Relaxed structures from a DFT study of Sb on Te's site at the intrinsic stacking fault on (111) in ZnTe (F-43m)

They can include metastable forms and reference structures, such as a clean host or a free molecule. Learned potentials proposed many of the starting structures, and made any amorphous part.

A guest at one site (SbTe95Zn96, charge -1), relaxed in r2SCAN:
192
Lattice="12.9704 -7.4884 0 0 14.9769 0 0 0 28.2747" pbc="T T T"
Te 6.49 -3.743 2.627
Te 10.815 -3.748 2.622
Te 4.336 -0.007 2.626
Te 8.648 -0.004 2.627
Te 6.479 3.741 2.622
Te 10.804 3.745 2.626
Te 2.162 3.759 2.627
Te 0.003 7.492 2.626
Te 4.321 7.492 2.627
Te 8.646 7.485 2.626
Te 12.957 7.481 2.628
Te 2.162 11.241 2.622
Zn 8.652 -4.993 3.497
Zn 10.812 -1.251 3.496
Zn 2.162 -1.229 3.494
Zn 6.48 -1.245 3.511
Zn 0.016 2.487 3.494
Zn 4.308 2.487 3.494
Zn 8.642 2.495 3.496
Zn 2.162 6.235 3.511
Zn 6.482 6.237 3.496
Zn 10.813 6.243 3.512
Zn 0.002 9.99 3.497
Zn 4.322 9.99 3.496
Te 8.649 -4.993 6.155
Te 6.491 -1.251 6.167
Te 2.162 -1.247 6.157
Te 10.811 -1.249 6.155
Te 0 2.496 6.156
Te 4.323 2.496 6.157
Te 8.645 2.495 6.155
Te 2.162 6.247 6.167
Te 6.483 6.239 6.155
Te 10.803 6.237 6.167
Te 0 9.988 6.155
Te 4.324 9.988 6.155
Zn 10.812 -6.24 7.036
Zn 4.322 -2.493 7.036
Zn 8.652 -2.498 7.039
Zn 2.162 1.248 7.035
Zn 6.482 1.248 7.036
Zn 10.809 1.248 7.031
Zn 0.002 4.99 7.036
Zn 4.322 4.99 7.036
Zn 8.642 4.99 7.039
Zn 2.162 8.742 7.039
Zn 6.485 8.737 7.031
Zn 0.002 12.484 7.036
Te 10.809 -6.24 9.69
Te 4.323 -2.496 9.69
Te 8.649 -2.497 9.691
Te 2.162 1.249 9.689
Te 6.485 1.249 9.69
Te 10.809 1.249 9.685
Te 0 4.993 9.69
Te 4.324 4.993 9.69
Te 8.644 4.991 9.691
Te 2.162 8.74 9.691
Te 6.485 8.737 9.685
Te 0 12.481 9.69
Zn 6.486 -3.744 10.574
Zn 10.81 -3.745 10.579
Zn 0 0.001 10.576
Zn 4.323 0.001 10.576
Zn 8.648 0.001 10.574
Zn 2.162 3.744 10.576
Zn 6.484 3.744 10.579
Zn 10.809 3.744 10.574
Zn 0 7.489 10.574
Zn 4.324 7.489 10.574
Zn 8.647 7.489 10.574
Zn 2.162 11.235 10.579
Te 6.485 -3.745 13.233
Te 10.809 -3.744 13.236
Te 0 0 13.234
Te 4.323 0 13.234
Te 8.648 0.001 13.233
Te 2.162 3.744 13.234
Te 6.485 3.745 13.236
Te 10.809 3.744 13.233
Te -0.001 7.489 13.233
Te 4.324 7.489 13.233
Te 8.646 7.49 13.233
Te 2.162 11.233 13.236
Zn 10.808 -6.241 14.13
Zn 4.324 -2.496 14.13
Zn 8.645 -2.495 14.128
Zn 2.162 1.248 14.131
Zn 6.486 1.248 14.13
Zn 10.809 1.248 14.131
Zn 0 4.993 14.13
Zn 4.323 4.993 14.13
Zn 8.648 4.993 14.128
Zn 2.162 8.735 14.128
Zn 6.485 8.737 14.131
Zn -0.001 12.481 14.13
Te 10.809 -6.239 16.781
Te 4.323 -2.496 16.781
Te 8.643 -2.493 16.779
Te 2.162 1.249 16.783
Te 6.485 1.249 16.781
Te 10.809 1.248 16.784
Te 0 4.992 16.781
Te 4.324 4.992 16.781
Te 8.651 4.995 16.779
Te 2.162 8.732 16.779
Te 6.486 8.737 16.784
Te 0.001 12.481 16.781
Zn 6.484 -3.743 17.677
Zn 10.805 -3.741 17.67
Zn 0 0 17.678
Zn 4.324 0 17.678
Zn 8.646 0.001 17.677
Zn 2.162 3.745 17.678
Zn 6.489 3.747 17.67
Zn 10.811 3.745 17.677
Zn 0 7.487 17.677
Zn 4.324 7.487 17.677
Zn 8.649 7.49 17.677
Zn 2.162 11.228 17.67
Te 6.483 -3.742 20.317
Te 10.802 -3.74 20.307
Te 0.003 0.002 20.314
Te 4.321 0.002 20.314
Te 8.644 0.002 20.317
Te 2.162 3.742 20.314
Te 6.492 3.748 20.307
Te 10.812 3.746 20.317
Te 0 7.485 20.317
Te 4.324 7.485 20.317
Te 8.65 7.491 20.317
Te 2.162 11.226 20.307
Zn 8.646 -4.989 21.206
Zn 12.962 -4.987 21.208
Zn 6.48 -1.244 21.212
Zn 10.805 -1.248 21.206
Zn 4.333 2.502 21.209
Zn 8.649 2.5 21.206
Zn 2.162 6.234 21.211
Zn 6.489 6.24 21.206
Zn 10.814 6.244 21.211
Zn 0.002 9.982 21.207
Zn 4.322 9.982 21.206
Zn 2.162 13.719 21.208
Te 8.647 -4.99 23.846
Te 2.162 -1.242 23.832
Te 10.808 -1.249 23.846
Te 0.005 2.494 23.832
Te 4.318 2.493 23.833
Te 8.647 2.498 23.846
Te 6.487 6.239 23.846
Te 0.002 9.984 23.846
Te 4.322 9.984 23.845
Te 6.478 -1.243 23.851
Te 2.162 6.232 23.85
Te 10.816 6.245 23.85
Zn 10.821 -6.227 24.74
Zn 8.64 -2.492 24.731
Zn 12.966 -2.513 24.74
Zn 10.809 1.248 24.727
Zn 6.473 1.261 24.74
Zn 4.328 4.976 24.74
Zn 8.655 4.997 24.731
Zn 2.162 8.729 24.731
Zn 6.485 8.737 24.727
Zn 0.017 12.486 24.741
Zn 4.307 12.485 24.741
Zn 2.161 1.247 24.825
Te 4.335 -2.495 27.381
Te 8.65 -2.497 27.376
Sb 2.161 1.249 27.376
Te 6.492 1.238 27.381
Te 10.809 1.248 27.372
Te 0.006 5.003 27.381
Te 4.318 5.003 27.381
Te 8.645 4.991 27.375
Te 12.959 4.993 27.381
Te 2.162 8.74 27.375
Te 6.485 8.737 27.372
Te 10.804 8.726 27.381
Zn 10.821 -3.751 28.235
Zn 0.078 0.045 28.222
Zn 4.247 0.046 28.218
Zn 8.647 0.004 28.244
Zn 12.968 -0.002 28.243
Zn 2.162 3.656 28.219
Zn 6.474 3.738 28.235
Zn 10.813 3.743 28.243
Zn 4.327 7.487 28.243
Zn 8.648 7.493 28.243
Zn 2.162 11.247 28.235
Zn 6.482 11.232 28.243
